Relaxed point defects in InGaSnO5 (Pnma)

Each is one defect in a periodic cell, named by the atoms that it adds and removes. Nearby atoms may have rearranged, and its site needn't be the most stable one. Unless it was free, the lattice is the bulk crystal's, which may come from another functional.

One interstitial O atom (Ga12In12O61Sn12, charge -1, atomic moments summing to 0.8 μB), loosely relaxed in r2SCAN:
97
Lattice="-10.297 0 0 0 0 -10.434 0 -11.6277 0" pbc="T T T"
O -2.69 -8.727 -10.371
O -2.604 -4.853 -10.42
O -2.692 -0.981 -10.37
O -0.913 -10.666 -9.922
O -0.867 -6.789 -9.942
O -0.866 -2.915 -9.94
O -4.223 -6.742 -9.754
Sn -7.579 -4.853 -9.823
O -4.229 -2.969 -9.765
O -4.347 -10.668 -9.709
Sn -7.573 -8.864 -9.7
Sn -7.562 -0.842 -9.703
Ga -4.4 -8.682 -9.257
Ga -4.401 -1.031 -9.258
In -0.602 -8.724 -9.208
Ga -4.333 -4.854 -9.232
In -0.579 -4.852 -9.214
In -0.597 -0.978 -9.209
O -6.103 -8.268 -8.482
O -6.098 -4.857 -8.499
O -6.101 -1.465 -8.483
O -7.209 -10.672 -8.384
O -8.976 -8.605 -8.254
O -8.911 -4.842 -8.293
O -8.969 -1.054 -8.251
O -3.807 -8.809 -7.413
O -3.766 -4.846 -7.387
O -3.807 -0.902 -7.416
O -1.009 -8.698 -7.203
O -0.962 -4.86 -7.192
O -1.008 -1.024 -7.206
In -5.786 -8.748 -6.532
Ga -9.493 -4.851 -6.469
In -5.737 -4.848 -6.486
In -5.791 -0.951 -6.54
Ga -9.558 -8.71 -6.434
Ga -9.56 -0.986 -6.43
O -9.488 -10.662 -5.938
Sn -2.482 -8.729 -5.892
O -9.473 -6.767 -5.897
Sn -2.442 -4.851 -5.866
O -9.471 -2.934 -5.899
Sn -2.482 -0.975 -5.896
O -6.014 -10.665 -5.731
O -6.025 -6.791 -5.721
O -6.026 -2.907 -5.721
O -7.84 -8.725 -5.332
O -7.812 -4.85 -5.306
O -7.841 -0.974 -5.332
O -2.46 -6.793 -5.151
O -2.458 -2.908 -5.15
O -2.458 -10.666 -5.143
O -4.255 -8.724 -4.735
O -4.253 -4.851 -4.713
O -4.254 -0.978 -4.738
Sn -7.834 -10.663 -4.61
O -0.816 -8.729 -4.561
Sn -7.817 -6.793 -4.577
Sn -7.816 -2.905 -4.577
O -0.81 -0.973 -4.568
O -0.857 -4.851 -4.484
In -4.526 -10.666 -4.01
Ga -0.765 -10.666 -4.023
In -4.548 -6.795 -3.986
Ga -0.742 -6.798 -4.013
In -4.548 -2.905 -3.987
Ga -0.739 -2.904 -4.015
O -9.309 -10.66 -3.287
O -9.286 -6.799 -3.252
O -9.285 -2.89 -3.253
O -6.478 -10.667 -3.112
O -6.497 -6.857 -3.049
O -6.496 -2.854 -3.048
O -1.365 -10.681 -2.179
O -1.311 -6.862 -2.182
O -1.307 -2.859 -2.183
O -4.153 -10.666 -1.993
O -4.153 -6.832 -1.98
O -4.15 -2.881 -1.983
In -9.703 -10.669 -1.276
Ga -5.917 -10.664 -1.282
In -9.631 -6.821 -1.231
Ga -5.914 -6.825 -1.204
In -9.629 -2.886 -1.231
Ga -5.908 -2.884 -1.203
Sn -2.647 -6.791 -0.687
O -5.971 -4.855 -0.738
Sn -2.644 -2.916 -0.689
Sn -2.706 -10.668 -0.638
O -5.892 -8.755 -0.615
O -5.888 -0.948 -0.618
O -9.415 -8.751 -0.464
O -9.388 -4.853 -0.528
O -9.409 -0.957 -0.461
O -7.659 -10.666 -0.432
O -7.604 -6.832 -0.115
O -7.6 -2.874 -0.116

One interstitial Ga atom (Ga13In12O60Sn12, charge +3), loosely relaxed in r2SCAN:
97
Lattice="-10.297 0 0 0 0 -10.434 0 -11.6277 0" pbc="T T T"
O -2.624 -4.852 -10.34
O -0.894 -6.817 -9.927
O -0.893 -2.888 -9.925
O -4.29 -6.715 -9.765
Sn -7.632 -4.852 -9.778
O -4.288 -2.99 -9.762
O -4.271 -10.667 -9.661
Sn -7.63 -8.723 -9.736
Sn -7.632 -0.983 -9.729
Ga -4.568 -8.586 -9.592
Ga -4.568 -1.122 -9.581
O -1.508 -10.663 -9.281
Ga -4.313 -4.854 -9.17
In -0.595 -4.853 -9.19
In -0.604 -8.696 -9.13
In -0.606 -1.008 -9.126
O -6.086 -8.644 -8.469
O -6.107 -4.853 -8.519
O -6.089 -1.067 -8.463
Ga -3.102 -10.666 -8.159
O -8.936 -8.793 -8.237
O -8.932 -4.854 -8.248
O -8.939 -0.912 -8.23
O -3.632 -9.065 -7.419
O -3.778 -4.853 -7.362
O -3.637 -0.639 -7.419
O -0.978 -4.826 -7.19
O -0.972 -8.709 -7.116
O -0.976 -0.939 -7.114
In -5.733 -8.705 -6.472
In -5.761 -4.842 -6.493
In -5.735 -0.979 -6.467
Ga -9.499 -8.723 -6.405
Ga -9.538 -4.84 -6.413
Ga -9.505 -0.953 -6.396
O -9.473 -10.651 -5.891
O -9.478 -6.8 -5.877
Sn -2.437 -4.843 -5.861
O -9.483 -2.88 -5.872
O -5.989 -10.656 -5.767
O -6.014 -6.773 -5.751
Sn -2.39 -8.696 -5.741
O -6.015 -2.911 -5.748
Sn -2.392 -0.99 -5.737
O -7.782 -8.722 -5.344
O -7.827 -4.84 -5.301
O -7.785 -0.959 -5.338
O -2.435 -6.768 -5.108
O -2.432 -2.918 -5.106
O -2.446 -10.657 -5.041
O -4.256 -8.702 -4.772
O -4.256 -0.983 -4.769
O -4.242 -4.842 -4.728
Sn -7.798 -10.653 -4.63
Sn -7.82 -6.785 -4.583
O -0.757 -4.844 -4.551
Sn -7.819 -2.897 -4.58
O -0.81 -8.727 -4.423
O -0.803 -0.957 -4.425
In -4.544 -10.655 -4.017
Ga -0.715 -10.655 -3.954
In -4.529 -6.762 -3.988
Ga -0.692 -6.748 -3.997
In -4.529 -2.922 -3.985
Ga -0.687 -2.938 -3.998
O -9.243 -10.643 -3.29
O -9.255 -6.834 -3.217
O -9.253 -2.846 -3.213
O -6.5 -10.659 -3.086
O -6.486 -6.887 -3.088
O -6.485 -2.794 -3.085
O -1.319 -6.727 -2.184
O -1.318 -2.97 -2.184
O -4.181 -10.682 -1.989
O -1.203 -10.671 -2.022
O -4.183 -6.734 -1.972
O -4.182 -2.985 -1.97
In -9.485 -10.668 -1.32
Ga -5.948 -10.67 -1.295
Ga -5.959 -6.713 -1.289
Ga -5.959 -2.987 -1.287
In -9.691 -6.811 -1.225
In -9.692 -2.894 -1.222
O -6.131 -4.851 -0.792
Sn -2.681 -10.668 -0.726
Sn -2.657 -6.744 -0.707
Sn -2.657 -2.959 -0.705
O -5.885 -8.743 -0.644
O -5.885 -0.966 -0.638
O -9.408 -4.853 -0.486
O -9.483 -8.809 -0.412
O -9.484 -0.895 -0.408
O -7.55 -10.668 -0.094
O -2.776 -8.715 -0.061
O -7.628 -6.844 -0.116
O -7.632 -2.861 -0.113
O -2.772 -0.991 -0.05

One interstitial Ga atom (Ga13In12O60Sn12, charge +1), loosely relaxed in r2SCAN:
97
Lattice="-10.297 0 0 0 0 -10.434 0 -11.6277 0" pbc="T T T"
O -2.753 -8.726 -10.433
O -2.648 -4.847 -10.326
O -0.841 -10.662 -10.066
O -0.885 -6.814 -9.922
O -0.885 -2.881 -9.924
Sn -7.655 -8.73 -9.76
Sn -7.6 -4.847 -9.773
Sn -7.655 -0.967 -9.761
O -4.297 -6.738 -9.724
O -4.296 -2.956 -9.725
O -4.213 -10.662 -9.603
Ga -4.548 -8.619 -9.437
Ga -4.549 -1.074 -9.44
In -0.641 -8.762 -9.163
Ga -4.337 -4.847 -9.169
In -0.594 -4.847 -9.179
In -0.642 -0.934 -9.163
O -6.11 -4.846 -8.469
O -6.166 -8.654 -8.445
O -6.166 -1.037 -8.446
O -8.984 -8.831 -8.251
O -8.926 -4.847 -8.261
O -8.985 -0.867 -8.251
Ga -2.96 -10.659 -8.049
O -3.783 -8.932 -7.424
O -3.777 -4.845 -7.353
O -3.782 -0.758 -7.424
O -0.996 -8.444 -7.161
O -0.967 -4.847 -7.171
O -0.998 -1.255 -7.162
In -5.765 -8.722 -6.453
In -5.765 -0.971 -6.454
Ga -9.554 -8.676 -6.413
Ga -9.5 -4.846 -6.426
In -5.75 -4.846 -6.448
Ga -9.556 -1.018 -6.413
O -9.575 -10.661 -5.869
O -9.408 -6.75 -5.905
Sn -2.443 -4.846 -5.852
O -9.41 -2.944 -5.903
Sn -2.427 -8.681 -5.813
Sn -2.428 -1.012 -5.814
O -6.031 -10.66 -5.731
O -6.004 -6.797 -5.714
O -6.004 -2.895 -5.715
O -7.838 -8.73 -5.329
O -7.756 -4.846 -5.266
O -7.839 -0.962 -5.329
O -2.43 -10.661 -5.131
O -2.475 -6.767 -5.085
O -2.474 -2.926 -5.084
O -4.236 -8.726 -4.728
O -4.265 -4.846 -4.702
O -4.236 -0.967 -4.727
Sn -7.834 -10.66 -4.601
Sn -7.805 -6.787 -4.556
Sn -7.805 -2.905 -4.556
O -0.779 -8.687 -4.528
O -0.807 -4.848 -4.521
O -0.775 -1.007 -4.532
Ga -0.689 -10.662 -4.082
In -4.518 -10.66 -3.973
In -4.527 -6.782 -3.959
Ga -0.731 -6.753 -3.982
In -4.527 -2.909 -3.959
Ga -0.729 -2.94 -3.984
O -9.268 -10.658 -3.26
O -9.277 -6.764 -3.235
O -9.277 -2.931 -3.234
O -6.492 -10.658 -3.08
O -6.485 -6.897 -3.041
O -6.484 -2.792 -3.041
O -1.349 -10.667 -2.269
O -1.335 -6.748 -2.167
O -1.335 -2.945 -2.169
O -4.203 -10.665 -1.943
O -4.164 -6.754 -1.946
O -4.164 -2.959 -1.946
In -9.685 -10.661 -1.282
Ga -5.97 -10.661 -1.266
In -9.684 -6.786 -1.231
Ga -5.925 -6.75 -1.224
In -9.685 -2.91 -1.231
Ga -5.926 -2.944 -1.224
Sn -2.646 -10.661 -0.745
Sn -2.657 -6.768 -0.659
O -6.035 -4.847 -0.738
Sn -2.657 -2.927 -0.66
O -5.867 -8.739 -0.585
O -5.867 -0.956 -0.587
O -9.39 -8.724 -0.508
O -9.397 -4.848 -0.484
O -9.389 -0.972 -0.509
O -7.589 -10.662 -0.11
O -7.585 -6.805 -0.073
O -7.585 -2.891 -0.073
O -2.753 -0.968 -0.001

One interstitial Ga atom (Ga13In12O60Sn12, charge +2, atomic moments summing to 0.7 μB), loosely relaxed in r2SCAN:
97
Lattice="-10.297 0 0 0 0 -10.434 0 -11.6277 0" pbc="T T T"
O -2.747 -8.724 -10.431
O -2.624 -4.846 -10.343
O -0.909 -10.66 -9.947
O -0.88 -6.804 -9.933
O -0.88 -2.888 -9.934
Sn -7.61 -4.846 -9.772
Sn -7.645 -8.721 -9.739
O -4.278 -6.721 -9.743
O -4.278 -2.971 -9.743
Sn -7.645 -0.972 -9.739
O -4.208 -10.66 -9.585
Ga -4.562 -8.595 -9.531
Ga -4.562 -1.095 -9.532
In -0.606 -8.721 -9.176
Ga -4.323 -4.846 -9.177
In -0.59 -4.846 -9.188
In -0.606 -0.971 -9.175
O -6.122 -8.641 -8.459
O -6.105 -4.847 -8.492
O -6.122 -1.052 -8.459
O -8.926 -4.847 -8.253
O -8.963 -8.799 -8.23
O -8.962 -0.892 -8.23
Ga -3.15 -10.659 -8.008
O -3.751 -8.99 -7.368
O -3.783 -4.846 -7.361
O -3.75 -0.7 -7.368
O -1.018 -8.662 -7.165
O -0.98 -4.853 -7.186
O -1.018 -1.05 -7.165
In -5.773 -8.721 -6.451
In -5.756 -4.847 -6.471
In -5.772 -0.973 -6.451
Ga -9.56 -8.713 -6.392
Ga -9.528 -4.849 -6.424
Ga -9.56 -0.987 -6.391
O -9.471 -6.782 -5.887
Sn -2.449 -4.847 -5.862
O -9.471 -2.916 -5.886
O -9.548 -10.663 -5.841
Sn -2.417 -8.692 -5.756
Sn -2.416 -1.003 -5.757
O -6.016 -10.661 -5.731
O -6.017 -6.789 -5.73
O -6.016 -2.905 -5.73
O -7.824 -8.732 -5.323
O -7.806 -4.848 -5.308
O -7.823 -0.963 -5.323
O -2.43 -10.662 -5.093
O -2.458 -6.769 -5.098
O -2.459 -2.925 -5.098
O -4.247 -8.719 -4.715
O -4.259 -4.848 -4.714
O -4.247 -0.975 -4.715
Sn -7.821 -10.661 -4.584
Sn -7.82 -6.785 -4.575
Sn -7.818 -2.911 -4.574
O -0.755 -8.701 -4.511
O -0.796 -4.847 -4.545
O -0.755 -0.995 -4.512
In -4.521 -10.661 -3.97
Ga -0.663 -10.663 -4.042
In -4.533 -6.774 -3.967
Ga -0.707 -6.746 -4.002
In -4.532 -2.92 -3.967
Ga -0.706 -2.948 -4.002
O -9.247 -10.662 -3.224
O -9.267 -6.74 -3.233
O -9.266 -2.953 -3.233
O -6.484 -10.66 -3.075
O -6.492 -6.887 -3.067
O -6.49 -2.806 -3.067
O -1.319 -10.666 -2.223
O -1.325 -6.774 -2.184
O -1.325 -2.925 -2.184
O -4.174 -6.735 -1.953
O -4.173 -2.965 -1.953
O -4.196 -10.659 -1.929
Ga -5.978 -10.659 -1.276
Ga -5.951 -6.721 -1.264
Ga -5.951 -2.972 -1.264
In -9.684 -10.661 -1.245
In -9.676 -6.784 -1.238
In -9.676 -2.908 -1.238
O -6.07 -4.846 -0.766
Sn -2.637 -10.66 -0.739
Sn -2.652 -6.756 -0.685
Sn -2.651 -2.936 -0.685
O -5.873 -8.74 -0.616
O -5.872 -0.952 -0.617
O -9.394 -8.733 -0.487
O -9.393 -4.846 -0.483
O -9.393 -0.96 -0.487
O -7.568 -10.66 -0.08
O -7.588 -6.814 -0.084
O -7.588 -2.879 -0.084
O -2.748 -0.968 0.001

One interstitial Sn atom (Ga12In12O60Sn13, charge +4), loosely relaxed in r2SCAN:
97
Lattice="-10.297 0 0 0 0 -10.434 0 -11.6277 0" pbc="T T T"
O -2.665 -4.851 -10.395
O -0.887 -6.774 -9.97
O -0.886 -2.928 -9.971
O -4.284 -6.75 -9.754
Sn -7.622 -4.851 -9.792
O -4.282 -2.953 -9.752
Sn -7.634 -8.717 -9.707
Sn -7.634 -0.984 -9.709
O -1.215 -10.663 -9.558
O -4.052 -10.666 -9.511
Ga -4.548 -8.625 -9.525
Ga -4.547 -1.077 -9.52
In -0.548 -8.628 -9.206
Ga -4.339 -4.852 -9.218
In -0.591 -4.851 -9.221
In -0.549 -1.072 -9.209
O -6.116 -4.85 -8.523
O -6.107 -8.704 -8.441
O -6.11 -1 -8.44
O -8.944 -4.863 -8.277
O -8.989 -8.69 -8.2
O -8.991 -1.022 -8.203
Sn -2.623 -10.666 -7.981
O -3.794 -4.856 -7.392
O -3.711 -0.66 -7.356
O -3.709 -9.049 -7.35
O -1.175 -9.145 -7.246
O -0.999 -4.848 -7.225
O -1.177 -0.556 -7.248
Ga -9.562 -4.853 -6.455
In -5.765 -4.853 -6.513
Ga -9.567 -8.772 -6.356
In -5.768 -8.727 -6.443
In -5.769 -0.977 -6.443
Ga -9.565 -0.934 -6.359
O -9.464 -10.667 -5.891
O -9.559 -6.845 -5.909
Sn -2.46 -4.854 -5.9
O -9.554 -2.862 -5.914
O -5.987 -10.665 -5.709
Sn -2.456 -8.679 -5.696
O -6.038 -6.777 -5.747
O -6.038 -2.928 -5.747
Sn -2.457 -1.03 -5.7
O -7.893 -4.853 -5.354
O -7.807 -8.736 -5.33
O -7.805 -0.969 -5.333
O -2.426 -6.771 -5.124
O -2.428 -2.937 -5.125
O -2.473 -10.668 -5.047
O -4.276 -8.699 -4.701
O -4.239 -4.853 -4.738
O -4.277 -1.006 -4.703
Sn -7.786 -10.666 -4.602
O -0.722 -8.746 -4.593
Sn -7.843 -6.791 -4.608
O -0.775 -4.855 -4.591
Sn -7.843 -2.913 -4.609
O -0.722 -0.967 -4.599
In -4.554 -10.666 -3.965
Ga -0.677 -10.672 -4.019
In -4.585 -6.75 -3.972
Ga -0.695 -6.731 -4.028
In -4.585 -2.954 -3.973
Ga -0.699 -2.98 -4.026
O -9.244 -10.689 -3.285
O -9.276 -6.835 -3.256
O -9.277 -2.899 -3.258
O -6.529 -6.851 -3.075
O -6.53 -2.853 -3.076
O -6.509 -10.666 -3.045
O -1.329 -6.801 -2.216
O -1.33 -2.914 -2.215
O -1.217 -10.671 -2.125
O -4.2 -6.809 -1.972
O -4.2 -2.896 -1.973
O -4.193 -10.668 -1.937
In -9.525 -10.664 -1.309
Ga -5.975 -10.664 -1.262
In -9.675 -6.795 -1.266
Ga -5.959 -6.724 -1.271
Ga -5.959 -2.974 -1.273
In -9.675 -2.907 -1.267
Sn -2.641 -10.665 -0.754
O -6.059 -4.849 -0.76
Sn -2.671 -6.764 -0.722
Sn -2.672 -2.938 -0.72
O -5.866 -8.792 -0.581
O -5.865 -0.908 -0.578
O -9.437 -8.774 -0.454
O -9.375 -4.851 -0.526
O -9.437 -0.928 -0.456
O -7.6 -6.842 -0.11
O -7.601 -2.859 -0.111
O -7.608 -10.664 -0.047
O -2.716 -8.719 -0.02
O -2.714 -0.982 -0.018

One interstitial Sn atom (Ga12In12O60Sn13, charge +2), loosely relaxed in r2SCAN:
97
Lattice="-10.297 0 0 0 0 -10.434 0 -11.6277 0" pbc="T T T"
O -2.746 -8.742 -10.432
O -2.747 -0.952 -10.431
O -2.636 -4.847 -10.322
O -0.844 -10.66 -10.059
O -0.878 -6.804 -9.929
O -0.879 -2.889 -9.93
Sn -7.606 -4.847 -9.759
Sn -7.657 -8.729 -9.75
O -4.287 -6.732 -9.735
O -4.287 -2.963 -9.734
Sn -7.657 -0.965 -9.749
O -4.243 -10.661 -9.61
Ga -4.592 -8.605 -9.516
Ga -4.592 -1.089 -9.516
In -0.595 -8.729 -9.192
Ga -4.331 -4.847 -9.167
In -0.593 -4.847 -9.177
In -0.595 -0.964 -9.192
O -6.158 -8.656 -8.453
O -6.106 -4.849 -8.472
O -6.158 -1.04 -8.453
O -8.929 -4.845 -8.251
O -8.976 -8.835 -8.237
O -8.976 -0.863 -8.236
Sn -2.849 -10.66 -8.034
O -3.789 -8.904 -7.356
O -3.786 -4.847 -7.35
O -3.789 -0.789 -7.357
O -1.023 -8.536 -7.169
O -0.979 -4.846 -7.175
O -1.024 -1.158 -7.171
In -5.775 -8.714 -6.452
In -5.775 -0.978 -6.452
Ga -9.567 -8.684 -6.4
Ga -9.519 -4.847 -6.419
In -5.758 -4.846 -6.45
Ga -9.569 -1.009 -6.399
O -9.433 -6.769 -5.904
Sn -2.45 -4.847 -5.855
O -9.435 -2.924 -5.902
O -9.602 -10.66 -5.838
Sn -2.427 -8.64 -5.752
Sn -2.428 -1.054 -5.753
O -6.009 -10.66 -5.734
O -6.018 -6.795 -5.71
O -6.018 -2.898 -5.711
O -7.834 -8.739 -5.334
O -7.789 -4.847 -5.279
O -7.834 -0.954 -5.334
O -2.425 -10.661 -5.193
O -2.47 -6.742 -5.057
O -2.47 -2.951 -5.057
O -4.236 -8.716 -4.692
O -4.277 -4.847 -4.704
O -4.236 -0.978 -4.691
Sn -7.819 -10.66 -4.601
Sn -7.818 -6.787 -4.564
Sn -7.817 -2.905 -4.565
O -0.769 -8.682 -4.519
O -0.776 -4.847 -4.543
O -0.765 -1.012 -4.524
Ga -0.648 -10.662 -4.112
In -4.527 -10.661 -3.986
Ga -0.722 -6.738 -3.977
Ga -0.72 -2.956 -3.978
In -4.547 -6.771 -3.946
In -4.546 -2.923 -3.946
O -9.247 -10.658 -3.254
O -9.276 -6.77 -3.233
O -9.275 -2.923 -3.233
O -6.49 -10.66 -3.081
O -6.502 -6.892 -3.043
O -6.501 -2.801 -3.043
O -1.327 -10.672 -2.294
O -1.327 -6.746 -2.166
O -1.327 -2.951 -2.167
O -4.205 -10.661 -1.95
O -4.171 -6.744 -1.939
O -4.171 -2.956 -1.939
In -9.676 -10.662 -1.287
Ga -5.973 -10.66 -1.278
In -9.671 -6.778 -1.234
Ga -5.942 -6.727 -1.236
Ga -5.942 -2.967 -1.237
In -9.672 -2.916 -1.234
Sn -2.627 -10.662 -0.798
Sn -2.654 -6.761 -0.665
O -6.055 -4.847 -0.743
Sn -2.654 -2.933 -0.666
O -5.874 -8.737 -0.612
O -5.873 -0.958 -0.612
O -9.384 -8.727 -0.508
O -9.386 -4.847 -0.479
O -9.384 -0.967 -0.507
O -7.571 -10.661 -0.103
O -7.585 -6.811 -0.07
O -7.585 -2.883 -0.07

One interstitial Sn atom (Ga12In12O60Sn13, charge +3, atomic moments summing to 0.8 μB), loosely relaxed in r2SCAN:
97
Lattice="-10.297 0 0 0 0 -10.434 0 -11.6277 0" pbc="T T T"
O -2.645 -4.85 -10.373
O -0.884 -6.78 -9.968
O -0.885 -2.919 -9.967
O -4.299 -6.729 -9.777
Sn -7.632 -4.85 -9.782
O -4.299 -2.97 -9.776
Sn -7.643 -8.72 -9.723
Sn -7.643 -0.98 -9.724
O -1.193 -10.663 -9.602
O -4.118 -10.663 -9.548
Ga -4.567 -8.604 -9.544
Ga -4.567 -1.092 -9.546
In -0.558 -8.643 -9.194
Ga -4.336 -4.85 -9.211
In -0.595 -4.849 -9.209
In -0.558 -1.055 -9.195
O -6.118 -8.689 -8.456
O -6.118 -4.853 -8.522
O -6.117 -1.008 -8.458
O -8.946 -4.861 -8.258
O -8.973 -8.705 -8.213
O -8.972 -1.008 -8.214
Sn -2.739 -10.663 -7.988
O -3.726 -8.945 -7.352
O -3.794 -4.85 -7.388
O -3.725 -0.756 -7.354
O -1.095 -8.953 -7.194
O -1.005 -4.854 -7.217
O -1.091 -0.753 -7.194
In -5.761 -8.72 -6.453
In -5.768 -4.855 -6.51
In -5.761 -0.988 -6.455
Ga -9.59 -8.754 -6.365
Ga -9.572 -4.856 -6.42
Ga -9.589 -0.95 -6.366
O -9.487 -10.666 -5.88
O -9.547 -6.826 -5.883
Sn -2.461 -4.855 -5.888
O -9.544 -2.882 -5.886
O -5.983 -10.668 -5.728
Sn -2.44 -8.677 -5.698
O -6.035 -6.778 -5.746
O -6.036 -2.93 -5.749
Sn -2.439 -1.033 -5.702
O -7.809 -8.737 -5.338
O -7.873 -4.856 -5.335
O -7.809 -0.971 -5.34
O -2.428 -6.764 -5.096
O -2.428 -2.946 -5.096
O -2.461 -10.669 -5.025
O -4.265 -8.705 -4.696
O -4.251 -4.854 -4.743
O -4.265 -1.004 -4.699
Sn -7.795 -10.668 -4.614
Sn -7.83 -6.8 -4.6
O -0.748 -4.856 -4.6
Sn -7.832 -2.908 -4.603
O -0.728 -8.737 -4.547
O -0.729 -0.977 -4.549
In -4.544 -10.669 -3.972
Ga -0.673 -10.672 -4.019
In -4.568 -6.76 -3.977
Ga -0.677 -6.738 -4.03
Ga -0.679 -2.976 -4.027
In -4.569 -2.948 -3.979
O -9.237 -10.697 -3.276
O -9.259 -6.826 -3.242
O -9.259 -2.933 -3.243
O -6.504 -10.664 -3.066
O -6.512 -6.881 -3.076
O -6.513 -2.821 -3.078
O -1.323 -6.77 -2.215
O -1.323 -2.932 -2.214
O -1.23 -10.665 -2.139
O -4.192 -6.735 -1.976
O -4.193 -2.976 -1.977
O -4.196 -10.668 -1.941
In -9.556 -10.662 -1.3
Ga -5.98 -10.662 -1.283
In -9.677 -6.791 -1.257
Ga -5.959 -6.714 -1.274
Ga -5.96 -2.986 -1.276
In -9.677 -2.907 -1.257
Sn -2.642 -10.663 -0.762
O -6.096 -4.85 -0.776
Sn -2.665 -6.752 -0.724
Sn -2.666 -2.947 -0.723
O -5.87 -8.777 -0.614
O -5.87 -0.922 -0.615
O -9.439 -8.768 -0.464
O -9.383 -4.849 -0.509
O -9.438 -0.931 -0.465
O -7.596 -10.663 -0.073
O -7.603 -6.838 -0.109
O -7.603 -2.862 -0.109
O -2.737 -8.713 -0.032
O -2.737 -0.986 -0.034

One interstitial In atom (Ga12In13O60Sn12, charge +3), loosely relaxed in r2SCAN:
97
Lattice="-10.297 0 0 0 0 -10.434 0 -11.6277 0" pbc="T T T"
O -2.698 -8.71 -10.431
O -2.675 -4.849 -10.381
O -2.698 -0.989 -10.43
O -0.881 -6.768 -9.966
O -0.881 -2.931 -9.966
Sn -7.615 -4.852 -9.789
Sn -7.616 -8.723 -9.737
O -4.293 -6.756 -9.742
O -4.298 -2.943 -9.745
Sn -7.616 -0.978 -9.738
O -4.103 -10.662 -9.578
O -1.124 -10.663 -9.634
Ga -4.505 -8.638 -9.429
Ga -4.505 -1.06 -9.429
In -0.539 -8.64 -9.222
Ga -4.349 -4.849 -9.217
In -0.588 -4.85 -9.212
In -0.538 -1.059 -9.223
O -6.121 -4.847 -8.507
O -6.124 -8.704 -8.436
O -6.124 -0.984 -8.437
O -8.942 -4.865 -8.27
O -8.964 -8.701 -8.231
O -8.963 -1.014 -8.231
In -2.601 -10.666 -7.973
O -3.728 -8.937 -7.393
O -3.799 -4.848 -7.388
O -3.729 -0.767 -7.395
O -1.108 -9.025 -7.23
O -0.999 -4.856 -7.216
O -1.108 -0.679 -7.232
In -5.77 -4.854 -6.498
Ga -9.57 -8.765 -6.399
In -5.758 -8.728 -6.445
Ga -9.56 -4.858 -6.442
In -5.759 -0.979 -6.446
Ga -9.569 -0.942 -6.398
O -9.49 -10.667 -5.891
O -9.541 -6.841 -5.912
Sn -2.467 -4.854 -5.894
O -9.54 -2.868 -5.915
O -5.999 -10.667 -5.712
Sn -2.459 -8.656 -5.741
O -6.039 -6.783 -5.739
O -6.042 -2.924 -5.74
Sn -2.459 -1.053 -5.744
O -7.817 -8.742 -5.335
O -7.88 -4.855 -5.341
O -7.817 -0.966 -5.334
O -2.477 -10.669 -5.149
O -2.45 -6.758 -5.115
O -2.449 -2.95 -5.116
O -4.266 -8.707 -4.703
O -4.262 -4.854 -4.733
O -4.267 -1.002 -4.707
Sn -7.807 -10.667 -4.595
O -0.784 -8.734 -4.552
Sn -7.844 -6.802 -4.602
O -0.779 -4.856 -4.583
Sn -7.845 -2.907 -4.604
O -0.781 -0.98 -4.557
In -4.554 -10.668 -3.975
Ga -0.714 -10.672 -4.03
In -4.586 -6.759 -3.967
Ga -0.718 -6.743 -4.017
Ga -0.719 -2.969 -4.016
In -4.589 -2.948 -3.968
O -9.272 -10.687 -3.284
O -9.286 -6.823 -3.261
O -9.286 -2.92 -3.262
O -6.51 -10.67 -3.053
O -6.529 -6.859 -3.062
O -6.531 -2.854 -3.062
O -1.334 -6.767 -2.2
O -1.334 -2.944 -2.2
O -1.258 -10.674 -2.139
O -4.181 -10.665 -1.956
O -4.191 -6.803 -1.969
O -4.191 -2.897 -1.97
In -9.58 -10.664 -1.3
Ga -5.95 -10.664 -1.259
In -9.674 -6.785 -1.268
In -9.673 -2.915 -1.269
Ga -5.944 -6.749 -1.247
Ga -5.943 -2.951 -1.245
Sn -2.653 -10.663 -0.725
Sn -2.673 -6.765 -0.703
O -6.032 -4.85 -0.741
Sn -2.673 -2.934 -0.703
O -5.859 -8.774 -0.577
O -5.861 -0.925 -0.578
O -9.424 -8.758 -0.484
O -9.374 -4.85 -0.52
O -9.423 -0.943 -0.485
O -7.611 -10.663 -0.076
O -7.602 -6.831 -0.105
O -7.601 -2.871 -0.103
